Relaxed structures from a DFT study of COOH adsorbed on Ir(111) precovered with 1.9 (MeCp) per nm²

They can include metastable forms and reference structures, such as a clean host or a free molecule. Learned potentials proposed many of the starting structures, and made any amorphous part.

A slab (C19H22Ir150O2), relaxed in rev-vdW-DF2 with the first 100 atoms held:
193
Lattice="13.643 0 0 -6.8215 11.8152 0 0 0 27.5" pbc="T T F"
Ir 1.364 0.788 6
Ir 4.093 0.788 6
Ir 6.821 0.788 6
Ir 9.55 0.788 6
Ir 12.279 0.788 6
Ir 0 3.151 6
Ir 2.729 3.151 6
Ir 5.457 3.151 6
Ir 8.186 3.151 6
Ir 10.914 3.151 6
Ir -1.364 5.514 6
Ir 1.364 5.514 6
Ir 4.093 5.514 6
Ir 6.822 5.514 6
Ir 9.55 5.514 6
Ir -2.729 7.877 6
Ir 0 7.877 6
Ir 2.729 7.877 6
Ir 5.457 7.877 6
Ir 8.186 7.877 6
Ir -4.093 10.24 6
Ir -1.364 10.24 6
Ir 1.364 10.24 6
Ir 4.093 10.24 6
Ir 6.822 10.24 6
Ir 0 0 8.228
Ir 2.729 0 8.228
Ir 5.457 0 8.228
Ir 8.186 0 8.228
Ir 10.914 0 8.228
Ir -1.364 2.363 8.228
Ir 1.364 2.363 8.228
Ir 4.093 2.363 8.228
Ir 6.822 2.363 8.228
Ir 9.55 2.363 8.228
Ir -2.729 4.726 8.228
Ir 0 4.726 8.228
Ir 2.729 4.726 8.228
Ir 5.457 4.726 8.228
Ir 8.186 4.726 8.228
Ir -4.093 7.089 8.228
Ir -1.364 7.089 8.228
Ir 1.364 7.089 8.228
Ir 4.093 7.089 8.228
Ir 6.821 7.089 8.228
Ir -5.457 9.452 8.228
Ir -2.729 9.452 8.228
Ir 0 9.452 8.228
Ir 2.729 9.452 8.228
Ir 5.457 9.452 8.228
Ir 0 1.575 10.456
Ir 2.729 1.575 10.456
Ir 5.457 1.575 10.456
Ir 8.186 1.575 10.456
Ir 10.914 1.575 10.456
Ir -1.364 3.938 10.456
Ir 1.364 3.938 10.456
Ir 4.093 3.938 10.456
Ir 6.822 3.938 10.456
Ir 9.55 3.938 10.456
Ir -2.729 6.301 10.456
Ir 0 6.301 10.456
Ir 2.729 6.301 10.456
Ir 5.457 6.301 10.456
Ir 8.186 6.301 10.456
Ir -4.093 8.665 10.456
Ir -1.364 8.665 10.456
Ir 1.364 8.665 10.456
Ir 4.093 8.665 10.456
Ir 6.821 8.665 10.456
Ir -5.457 11.027 10.456
Ir -2.729 11.027 10.456
Ir 0 11.027 10.456
Ir 2.729 11.027 10.456
Ir 5.457 11.027 10.456
Ir 1.364 0.788 12.684
Ir 4.093 0.788 12.684
Ir 6.821 0.788 12.684
Ir 9.55 0.788 12.684
Ir 12.279 0.788 12.684
Ir 0 3.151 12.684
Ir 2.729 3.151 12.684
Ir 5.457 3.151 12.684
Ir 8.186 3.151 12.684
Ir 10.914 3.151 12.684
Ir -1.364 5.514 12.684
Ir 1.364 5.514 12.684
Ir 4.093 5.514 12.684
Ir 6.822 5.514 12.684
Ir 9.55 5.514 12.684
Ir -2.729 7.877 12.684
Ir 0 7.877 12.684
Ir 2.729 7.877 12.684
Ir 5.457 7.877 12.684
Ir 8.186 7.877 12.684
Ir -4.093 10.24 12.684
Ir -1.364 10.24 12.684
Ir 1.364 10.24 12.684
Ir 4.093 10.24 12.684
Ir 6.822 10.24 12.684
Ir 2.724 0.005 14.929
Ir 5.46 0.003 14.93
Ir 10.916 0 14.899
Ir 1.385 2.349 14.912
Ir -1.357 2.378 14.9
Ir 4.087 2.362 14.91
Ir 6.809 2.35 14.894
Ir 9.55 2.356 14.881
Ir -2.724 4.728 14.891
Ir -0.007 4.722 14.9
Ir 2.743 4.711 14.913
Ir 5.441 4.718 14.907
Ir 8.181 4.732 14.897
Ir -4.077 7.109 14.944
Ir -1.371 7.094 14.911
Ir 1.366 7.105 14.899
Ir 4.098 7.09 14.876
Ir 6.83 7.11 14.9
Ir -2.731 9.446 14.927
Ir 2.707 9.446 14.91
Ir 5.475 9.446 14.915
Ir -5.454 9.451 14.912
Ir 0 9.455 14.909
Ir -6.807 11.813 14.902
Ir 1.338 11.799 14.906
Ir 1.336 3.947 17.047
Ir 0.045 6.283 17.032
Ir 8.18 6.265 17.047
Ir -2.729 11.03 17.03
Ir 2.758 11.059 17.046
Ir -0.029 1.587 17.073
Ir 5.478 1.597 17.13
Ir 8.199 1.592 17.065
Ir 10.909 1.575 17.077
Ir 9.509 3.911 17.055
Ir 6.846 3.956 17.05
Ir -2.733 6.292 17.11
Ir 2.747 6.321 17.056
Ir 5.442 6.313 17.063
Ir 4.097 8.648 17.059
Ir -1.356 8.653 17.119
Ir -5.489 11.048 17.14
Ir 5.424 11.05 17.052
Ir -1.382 3.954 17.232
Ir 2.707 1.588 17.286
Ir 4.091 3.99 17.304
Ir 1.41 8.644 17.304
Ir -4.097 8.658 17.276
Ir 6.774 8.651 17.304
Ir 0.018 11.043 17.279
C -1.781 4.613 19.054
C 4.998 1.876 19.182
O -2.362 5.727 19.226
C -0.888 8.907 19.176
C -5.49 10.477 19.189
C 3.615 1.309 19.265
C 2.658 2.381 19.322
C 4.806 3.354 19.281
C 8.901 8.198 19.318
C 0.485 8.332 19.277
C -4.303 9.567 19.264
C 6.975 9.563 19.287
C -0.684 10.388 19.263
C 0.723 10.679 19.321
C 3.404 3.679 19.371
C 7.405 8.19 19.372
C 1.47 9.381 19.368
H 3.425 0.323 19.689
H 5.589 3.998 19.685
H 0.647 7.33 19.683
H -3.353 9.899 19.683
H 6.023 9.91 19.697
H -1.442 11.049 19.683
H 5.775 1.437 19.822
H 1.672 2.291 19.785
H -4.161 7.383 19.755
H -1.66 8.444 19.804
H -5.501 11.363 19.837
H 1.145 11.578 19.776
H -1.095 3.086 19.869
H 1.83 5.076 19.875
H 7.004 6.123 19.871
H 3.469 10.039 19.871
H 5.599 7.209 20.038
H 3.203 8.285 20.047
H 3.481 5.727 20.052
O -1.479 3.936 20.177
C 2.86 4.828 20.175
C 6.688 7.134 20.169
C 2.738 9.273 20.172
H 2.849 4.553 21.246
H 6.924 7.266 21.241
H 2.505 9.419 21.243
